Relaxed crystal structures

La2VO5 (I41/amd), relaxed in r2SCAN+U:
{"group": "I4_1/amd", "origin": 2, "cell": {"a": 6.439, "c": 14.003}, "sites": [["La", "8c", 0, 0, 0], ["V", "4b", 0, 0.25, 0.375], ["O", "4a", 0, 0.75, 0.125], ["O", "16h", 0, 0.0047, 0.3116]]}

La2VO5 (P21/c), relaxed in r2SCAN+U:
{"group": "P2_1/c", "cell": {"a": 9.148, "b": 5.679, "c": 8.011, "beta": 101.49}, "sites": [["La", "4e", 0.0495, 0.2437, 0.3803], ["La", "4e", 0.3378, 0.7468, 0.4716], ["V", "4e", 0.3452, 0.2512, 0.2033], ["O", "4e", 0.5143, 0.5024, 0.2849], ["O", "4e", 0.2254, 0.4953, 0.2252], ["O", "4e", 0.1897, 1.0336, 0.1286], ["O", "4e", 0.3547, 0.1763, 0.4668], ["O", "4e", 0.0795, 0.8342, 0.3998]]}

La2VO5 (P21/c), relaxed in r2SCAN+U:
{"group": "P2_1/c", "cell": {"a": 9.579, "b": 7.484, "c": 7.135, "beta": 105.62}, "sites": [["La", "4e", 0.1276, 0.1404, 0.4319], ["La", "4e", 0.5195, 0.6252, 0.2391], ["V", "4e", 0.1974, 0.5886, 0.4683], ["O", "4e", 0.2126, 0.4097, 0.6489], ["O", "4e", 0.117, 0.4544, 0.2652], ["O", "4e", 0.3922, 0.6328, 0.525], ["O", "4e", 0.1066, 0.7887, 0.4711], ["O", "4e", 0.3861, 0.383, 0.0523]]}

La2VO5 (P21/m), relaxed in r2SCAN+U:
{"group": "P2_1/m", "cell": {"a": 6.222, "b": 3.918, "c": 10.056, "beta": 92.75}, "sites": [["La", "2e", 0.2469, 0.75, 0.9818], ["La", "2e", 0.0997, 0.25, 0.3473], ["V", "2e", 0.6322, 0.75, 0.2931], ["O", "2e", 0.1111, 0.25, 0.1114], ["O", "2e", 0.59, 0.75, 0.1078], ["O", "2e", 0.8961, 0.75, 0.4018], ["O", "2e", 0.3835, 0.75, 0.3562], ["O", "2e", 0.7085, 0.25, 0.2687]]}

La2VO5 (P-1), relaxed in r2SCAN+U:
{"group": "P-1", "cell": {"a": 7.411, "b": 9.063, "c": 7.886, "alpha": 93.02, "beta": 69.22, "gamma": 86.33}, "sites": [["La", "2i", 0.3558, 0.1238, 0.1985], ["La", "2i", 0.3479, 0.1593, 0.6968], ["La", "2i", 0.8169, 0.2398, 0.3319], ["La", "2i", 0.7985, 0.2678, 0.8447], ["V", "1a", 0, 0, 0], ["V", "1b", 0, 0, 0.5], ["V", "2i", 0.4721, 0.4545, 0.269], ["O", "2i", 0.2792, 0.9227, 0.8533], ["O", "2i", 0.3049, 0.9741, 0.4786], ["O", "2i", 0.0585, 0.2071, 0.9619], ["O", "2i", 0.0091, 0.2169, 0.5276], ["O", "2i", 1.0644, 0.0088, 0.235], ["O", "2i", 0.5325, 0.1356, 0.8898], ["O", "2i", 0.4374, 0.3111, 0.4116], ["O", "2i", 0.7179, 0.4362, 0.1604], ["O", "2i", 0.379, 0.633, 0.3584], ["O", "2i", 0.362, 0.4049, 0.126]]}

La2VO5 (P212121), relaxed in r2SCAN+U:
{"group": "P2_12_12_1", "cell": {"a": 7.218, "b": 5.403, "c": 10.813}, "sites": [["La", "4a", 0.3466, 0.7612, 0.1708], ["La", "4a", 0.0177, 0.7297, 0.4557], ["V", "4a", 0.1776, 0.2337, 0.3155], ["O", "4a", 0.0404, 0.9484, 0.241], ["O", "4a", 0.3692, 0.0056, 0.3575], ["O", "4a", 0.3132, 0.5017, 0.3543], ["O", "4a", 0.2815, 0.2564, 0.1317], ["O", "4a", 0.0481, 0.1834, 0.46]]}

La2TiO5 (P21/c), relaxed in r2SCAN+U:
{"group": "P2_1/c", "cell": {"a": 9.233, "b": 5.765, "c": 7.97, "beta": 101.4}, "sites": [["La", "4e", 0.0464, 0.2445, 0.379], ["La", "4e", 0.3328, 0.754, 0.4661], ["Ti", "4e", 0.3468, 0.2483, 0.2093], ["O", "4e", 0.5275, 0.4473, 0.2794], ["O", "4e", 0.228, 0.5056, 0.2268], ["O", "4e", 0.1846, 1.0454, 0.1324], ["O", "4e", 0.357, 0.1847, 0.4668], ["O", "4e", 0.0791, 0.8407, 0.4003]]}

La2VO5 (P21), relaxed in r2SCAN+U:
{"group": "P2_1", "cell": {"a": 9.17, "b": 5.695, "c": 7.975, "beta": 101.64}, "sites": [["La", "2a", 0.0514, 0.2437, 0.1318], ["La", "2a", 0.3358, 0.7678, 0.2148], ["V", "2a", 0.346, 0.26, 0.9598], ["O", "2a", 0.5143, 0.5093, 0.0345], ["O", "2a", 0.2241, 0.5028, 0.9702], ["O", "2a", 0.1908, 0.0381, 0.885], ["O", "2a", 0.3533, 0.1935, 0.2126], ["O", "2a", 0.0761, 0.832, 0.1483], ["La", "2a", 0.0532, 0.2575, 0.6326], ["La", "2a", 0.3369, 0.7616, 0.7173], ["V", "2a", 0.3472, 0.2631, 0.4642], ["O", "2a", 0.524, 0.0854, 0.525], ["O", "2a", 0.2306, 0.9969, 0.4725], ["O", "2a", 0.1943, 0.4613, 0.3869], ["O", "2a", 0.3529, 0.3286, 0.7131], ["O", "2a", 0.0771, 0.6687, 0.6474]]}

La2VO5 (P21/c), relaxed in r2SCAN+U:
{"group": "P2_1/c", "cell": {"a": 7.911, "b": 10.968, "c": 11.787, "beta": 109.49}, "sites": [["La", "4e", 0.9874, 0.1011, 0.2269], ["La", "4e", 0.4724, 0.059, 0.1918], ["La", "4e", 0.1597, 0.1341, 0.5682], ["La", "4e", 0.6601, 0.1304, 0.5744], ["V", "4e", 0.3129, 0.1933, 0.8727], ["V", "4e", 0.8053, 0.1912, 0.8762], ["O", "4e", 0.916, 0.4909, 0.0911], ["O", "4e", 0.4317, 0.4993, 0.1045], ["O", "4e", 0.3919, 0.2291, 0.0303], ["O", "4e", 0.8904, 0.2288, 0.0353], ["O", "4e", 0.2718, 0.291, 0.7424], ["O", "4e", 0.721, 0.2898, 0.7453], ["O", "4e", 0.251, 0.0465, 0.8018], ["O", "4e", 0.7995, 0.047, 0.8015], ["O", "4e", 0.5692, 0.1567, 0.8879], ["O", "4e", 0.0629, 0.2396, 0.8754]]}

La2VO5 (P21/m), relaxed in r2SCAN+U:
{"group": "P2_1/m", "cell": {"a": 6.955, "b": 3.982, "c": 8.916, "beta": 91.36}, "sites": [["La", "2e", 0.0855, 0.25, 0.1754], ["La", "2e", 0.4046, 0.25, 0.8304], ["V", "2e", 0.6611, 0.25, 0.4957], ["O", "2e", 0.0818, 0.25, 0.9054], ["O", "2e", 0.3906, 0.25, 0.5176], ["O", "2e", 0.4181, 0.25, 0.1026], ["O", "2e", 0.762, 0.25, 0.315], ["O", "2e", 0.7671, 0.25, 0.6736]]}

La2TiO5 (P21/m), relaxed in r2SCAN+U:
{"group": "P2_1/m", "cell": {"a": 7.148, "b": 3.917, "c": 8.978, "beta": 92.35}, "sites": [["La", "2e", 0.0848, 0.25, 0.1777], ["La", "2e", 0.3925, 0.25, 0.8365], ["Ti", "2e", 0.6673, 0.25, 0.4892], ["O", "2e", 0.0845, 0.25, 0.9099], ["O", "2e", 0.3993, 0.25, 0.5319], ["O", "2e", 0.4177, 0.25, 0.1083], ["O", "2e", 0.7724, 0.25, 0.3088], ["O", "2e", 0.8022, 0.25, 0.6576]]}
